Relaxed surfaces of LuGa2Pt2 (P-3m1)

Miller indices refer to the conventional cell with roughly a = 4.6 Å, c = 5.2 Å. A slab's termination, or an adsorbate's site, needn't be the most stable one. Unless it was free, the lattice is the bulk crystal's, which may come from another functional.

A (01-11) slab (10 Ga, 5 Lu and 10 Pt atoms), relaxed in r2SCAN:
25
Lattice="4.612 0 0 -2.306 6.4692 0 0 0 29.8493" pbc="T T F"
Ga 2.306 3.764 8.042
Pt 0 4.976 8.346
Lu 0 0.195 8.445
Pt 2.306 1.616 9.182
Ga 0 2.979 9.767
Ga 0 5.902 10.72
Pt 0 0.832 11.225
Lu 2.306 2.384 11.838
Pt 0 3.96 12.264
Ga 2.306 5.427 12.799
Ga 0 1.942 13.927
Pt 2.306 3.409 14.465
Lu 0 4.932 14.925
Pt 2.306 6.456 15.385
Ga 2.306 1.452 15.922
Ga 2.306 4.437 17.05
Pt 0 5.904 17.585
Lu 0 1.011 18.011
Pt 2.306 2.563 18.624
Ga 0 3.962 19.129
Ga 2.306 0.416 20.082
Pt 0 1.779 20.668
Lu 2.306 3.2 21.404
Pt 0 4.888 21.503
Ga 2.306 6.1 21.808

A (0001) slab (6 Ga, 3 Lu and 6 Pt atoms), relaxed in r2SCAN:
15
Lattice="4.612 0 0 -2.306 3.9941 0 0 0 28.8966" pbc="T T F"
Ga 0 2.663 7.712
Pt 2.306 1.331 8.464
Lu 0 0 9.264
Pt 0 2.663 10.352
Ga 2.306 1.331 11.034
Ga 0 2.663 12.781
Pt 2.306 1.331 13.502
Lu 0 0 14.448
Pt 0 2.663 15.395
Ga 2.306 1.331 16.116
Ga 0 2.663 17.863
Pt 2.306 1.331 18.544
Lu 0 0 19.633
Pt 0 2.663 20.433
Ga 2.306 1.331 21.185

A (11-20) slab (12 Ga, 6 Lu and 12 Pt atoms), relaxed in r2SCAN:
30
Lattice="5.0889 0 0 0 7.9883 0 0 0 26.7701" pbc="T T F"
Lu 0 0 7.583
Ga 1.772 2.777 7.624
Ga 3.317 5.212 7.624
Pt 4.257 2.698 7.716
Pt 0.832 5.29 7.716
Pt 0.904 1.262 9.889
Ga 3.357 1.348 9.851
Ga 1.732 6.64 9.851
Pt 4.185 6.726 9.889
Lu 0 3.994 9.973
Lu 0 0 12.216
Ga 1.736 2.662 12.232
Ga 3.353 5.326 12.232
Pt 4.18 2.651 12.25
Pt 0.909 5.337 12.25
Pt 0.909 1.343 14.52
Ga 3.353 1.332 14.538
Pt 4.18 6.646 14.52
Ga 1.736 6.657 14.538
Lu 0 3.994 14.554
Lu 0 0 16.797
Ga 1.732 2.646 16.919
Pt 4.185 2.732 16.881
Pt 0.904 5.257 16.881
Ga 3.357 5.342 16.919
Ga 3.317 1.218 19.146
Pt 0.832 1.296 19.054
Pt 4.257 6.692 19.054
Ga 1.772 6.771 19.146
Lu 0 3.994 19.187

A (01-12) slab (12 Ga, 6 Lu and 12 Pt atoms), relaxed in r2SCAN:
30
Lattice="4.612 0 0 0 9.4715 0 0 0 26.0631" pbc="T T F"
Lu 0 0.193 7.483
Pt 2.306 1.832 7.721
Ga 0 3.163 7.679
Ga 0 6.766 7.946
Pt 2.306 7.989 7.905
Pt 0 5.003 9.648
Ga 2.306 0.232 9.77
Lu 2.306 3.398 9.848
Ga 2.306 6.487 9.847
Pt 0 1.701 9.918
Ga 0 3.58 11.927
Pt 2.306 8.359 11.861
Ga 0 0.388 11.973
Lu 0 6.732 11.951
Pt 2.306 5.131 12.08
Pt 0 2.241 13.983
Lu 2.306 0.639 14.112
Ga 2.306 3.792 14.136
Ga 2.306 6.984 14.091
Pt 0 8.484 14.202
Pt 2.306 5.671 16.145
Ga 0 0.885 16.216
Lu 0 3.974 16.215
Ga 0 7.14 16.293
Pt 2.306 2.368 16.415
Ga 2.306 0.606 18.117
Pt 0 8.855 18.158
Pt 0 5.54 18.342
Ga 2.306 4.209 18.384
Lu 2.306 7.179 18.58
